Relaxed structures: Ba0.5Pb0.5TiO3/KTa0.5Nb0.5O3 on Ba0.5Pb0.5TiO3(001)

Each layer is strained to the substrate's lattice, and an alloy is one ordered cell. In a superlattice, the layers' middles were held while the interfaces relaxed.

A superlattice of the two layers (Ba5K13Nb7O72Pb6Ta6Ti11), relaxed in r2SCAN:
120
Lattice="5.606 0 0 0 5.606 0 0.0004 0 47.833" pbc="T T T"
O 1.392 1.398 0.029
O 4.211 1.397 0.029
O 1.391 4.208 0.029
O 4.211 4.209 0.029
Ba 2.803 0 1.989
O 5.603 0 1.998
Pb 0.001 2.803 2.046
O 2.801 2.803 2.003
Ti 0 0 3.949
O 1.393 1.412 3.972
O 4.213 1.413 3.972
Ti 2.803 2.803 3.98
O 1.393 4.194 3.972
O 4.212 4.193 3.972
Ba 2.803 0 5.95
O 0 0 5.957
Pb 0 2.803 5.967
O 2.805 2.803 5.954
Ti 0 0 7.929
O 1.394 1.409 7.928
O 4.212 1.409 7.931
Ti 2.803 2.803 7.929
O 1.394 4.197 7.928
O 4.212 4.197 7.931
O 0.002 0 9.912
Ba 2.803 0 9.912
Pb 0 2.803 9.912
O 2.8 2.803 9.912
Ti 0 0 11.894
O 1.394 1.409 11.896
O 4.212 1.409 11.892
Ti 2.803 2.803 11.894
O 1.394 4.197 11.896
O 4.212 4.197 11.892
Ba 2.803 0 13.876
O 5.604 0 13.876
Pb 0 2.803 13.876
O 2.806 2.803 13.876
Ti 5.604 0 15.865
O 1.395 1.41 15.862
O 4.21 1.409 15.864
Ti 2.801 2.803 15.856
O 1.394 4.196 15.862
O 4.21 4.197 15.864
O 5.605 0 17.842
O 2.8 2.803 17.847
Pb 5.605 2.803 17.809
Ba 2.802 0 17.869
Ti 0 0 19.836
O 1.376 1.427 19.823
O 4.23 1.427 19.823
Ti 2.802 2.803 19.819
O 1.376 4.179 19.823
O 4.23 4.178 19.823
Pb 5.605 2.803 21.569
O 0.001 0 21.811
K 2.802 0 21.763
O 2.804 2.803 21.816
Ta 0 0 23.803
O 1.398 1.404 23.8
O 4.209 1.404 23.8
Nb 2.803 2.803 23.79
O 1.398 4.202 23.8
O 4.209 4.202 23.8
O 0 0 25.802
K 2.803 0 25.807
K 0 2.803 25.807
O 2.803 2.803 25.813
Nb 0 0 27.812
O 1.401 1.401 27.811
O 4.204 1.401 27.811
Ta 2.803 2.803 27.805
O 1.401 4.205 27.811
O 4.205 4.205 27.811
O 0 0 29.817
K 2.803 0 29.812
K 0 2.803 29.812
O 2.803 2.803 29.812
Ta 0 0 31.816
O 1.401 1.401 31.816
O 4.205 1.401 31.816
Nb 2.803 2.803 31.816
O 1.401 4.205 31.816
O 4.205 4.205 31.816
O 0 0 33.815
K 2.803 0 33.818
K 0 2.803 33.818
O 2.803 2.803 33.821
Nb 0 0 35.82
O 1.402 1.402 35.821
O 4.204 1.402 35.82
Ta 2.803 2.803 35.82
O 1.402 4.204 35.821
O 4.204 4.204 35.82
O 0 0 37.826
K 2.803 0 37.823
K 0 2.803 37.823
O 2.803 2.803 37.82
Ta 0.001 0 39.845
O 1.405 1.404 39.823
O 4.202 1.404 39.823
Nb 2.804 2.803 39.795
O 1.405 4.202 39.823
O 4.203 4.202 39.823
O 0.001 0 41.816
K 2.803 0 41.825
K 0 2.803 41.825
O 2.804 2.803 41.831
O 1.405 1.403 43.831
O 4.204 1.404 43.831
Ta 2.805 2.803 43.777
O 1.405 4.203 43.831
O 4.204 4.202 43.831
Nb 0.002 0 43.874
O 0 0 45.833
K 2.803 0 45.838
O 2.803 2.803 45.824
K 0 2.803 45.851
Ti 5.604 0 47.784
Nb 2.801 2.803 47.756
